Relaxed structures from a DFT study of the aqueous cleavage of the Si-N bond of Si(NH2)-NH at a corner of the cage Si4(NH)6, whose other corners bear H (a cluster model of silicon nitride) by water; 3 further explicit waters

They can include metastable forms and fragments. Learned potentials proposed many of the starting structures.

The reactants' complex (19 H, 7 N, 4 O and 4 Si atoms, singlet), relaxed in B3LYP-D4 in a continuum of water:
34
pbc="F F F"
N 0.712 -1.544 -2.356
Si 0.299 -0.446 -1.137
N 0.336 -1.005 0.519
Si -0.103 0.157 1.744
N 0.953 1.515 1.519
Si 0.924 2.237 -0.064
N -0.727 2.656 -0.42
Si -1.878 1.351 -0.282
N -1.731 0.657 1.328
N -1.352 0.093 -1.373
N 1.365 0.942 -1.167
O -3.457 -1.591 1.691
O -2.992 -2.272 -1.001
O 3.077 -1.776 1.103
O 4.064 0.216 -0.626
H 0.053 -2.261 -2.653
H 3.55 -1.111 0.557
H -0.151 -1.902 0.618
H -0.03 -0.403 3.104
H 1.884 1.405 1.931
H 1.836 3.387 -0.177
H -1.038 3.557 -0.05
H -3.249 1.817 -0.543
H -2.153 1.267 2.037
H -1.558 0.333 -2.348
H 1.495 1.275 -2.128
H 1.674 -1.856 -2.47
H -2.85 -0.814 1.583
H -3.213 -2.174 -0.049
H -2.446 -1.471 -1.179
H 2.13 -1.56 0.935
H -3.022 -2.155 2.349
H 3.131 0.496 -0.813
H 4.468 0.978 -0.184

The products' complex (19 H, 7 N, 4 O and 4 Si atoms, singlet), relaxed in B3LYP-D4 in a continuum of water:
34
pbc="F F F"
N -2.021 2.296 1.19
Si -0.95 1.185 0.411
N -1.148 -0.34 1.171
Si -1.243 -1.87 0.377
N -2.205 -1.598 -1.038
Si -1.466 -0.531 -2.186
N -0.046 -1.34 -2.762
Si 0.986 -2.306 -1.778
N 0.291 -2.439 -0.204
N 2.561 -1.563 -1.589
N -1.127 0.903 -1.281
O 1.466 1.904 3.239
O 2.46 1.142 -1.003
O -1.268 2.229 3.974
O 0.519 1.914 0.655
H -3.012 2.058 1.168
H -1.915 3.283 0.952
H -1.199 -0.338 2.189
H -1.833 -2.85 1.312
H -2.569 -2.453 -1.465
H -2.314 -0.228 -3.358
H 0.226 -1.215 -3.738
H 1.165 -3.633 -2.426
H 0.953 -2.733 0.518
H 3.129 -1.965 -0.838
H -0.751 1.663 -1.852
H 3.345 1.358 -0.672
H 1.183 1.893 2.292
H 1.79 1.007 3.41
H 2.485 0.157 -1.196
H -1.59 2.269 3.04
H -0.301 2.105 3.867
H 3.139 -1.577 -2.435
H 1.259 1.614 0.056

An intermediate (19 H, 7 N, 4 O and 4 Si atoms, singlet), relaxed in B3LYP-D4 in a continuum of water:
34
pbc="F F F"
N 1.964 0.15 -1.909
Si 0.479 -0.006 -1.053
N -0.513 1.231 -0.257
Si -1.464 0.837 1.146
N -0.366 0.434 2.424
Si 0.702 -0.877 2.018
N -0.303 -2.282 1.754
Si -1.475 -2.067 0.52
N -2.363 -0.632 0.822
N -0.442 -1.762 -0.959
N 1.405 -0.495 0.492
O 1.231 3.366 0.525
O -0.448 0.266 -2.557
O 3.289 1.517 1.025
O -3.135 -0.025 -2.651
H 2.02 0.452 -2.876
H 2.873 0.107 -1.46
H -1.077 1.712 -0.961
H -2.379 1.945 1.471
H 0.093 1.247 2.842
H 1.691 -1.126 3.085
H -0.644 -2.757 2.593
H -2.336 -3.23 0.258
H -3.225 -0.5 0.287
H -1.01 -1.858 -1.808
H 2.092 -1.21 0.233
H 0.603 2.655 0.246
H -3.483 0.417 -1.864
H -0.087 -0.176 -3.338
H 2.036 2.855 0.761
H 2.613 0.798 0.85
H 3.533 1.41 1.956
H -2.15 0.098 -2.593
H 0.276 -2.495 -1.021

A reactant or product on its own (13 H, 7 N, 1 O and 4 Si atoms, singlet), relaxed in B3LYP-D4 in a continuum of water:
25
pbc="F F F"
N 0.515 0.521 -2.47
Si 0.24 -1.132 -1.952
N 1.413 -1.541 -0.752
Si 1.174 -1.322 0.958
N -0.424 -1.911 1.283
Si -1.679 -1.05 0.454
N -1.33 -1.238 -1.241
N -1.543 0.581 1.015
Si -0.09 1.507 1.113
N -0.254 2.776 2.246
O 0.256 2.309 -0.296
N 1.141 0.334 1.451
H -0.164 0.878 -3.148
H 1.447 0.7 -2.853
H 0.344 -2.056 -3.11
H 2.38 -1.564 -1.083
H 2.243 -2.046 1.674
H -0.494 -2.923 1.146
H -3.039 -1.559 0.719
H -2.102 -1.048 -1.884
H -2.383 1.148 0.886
H 0.305 3.62 2.14
H -0.398 2.56 3.23
H 0.374 1.706 -1.083
H 2.069 0.749 1.56
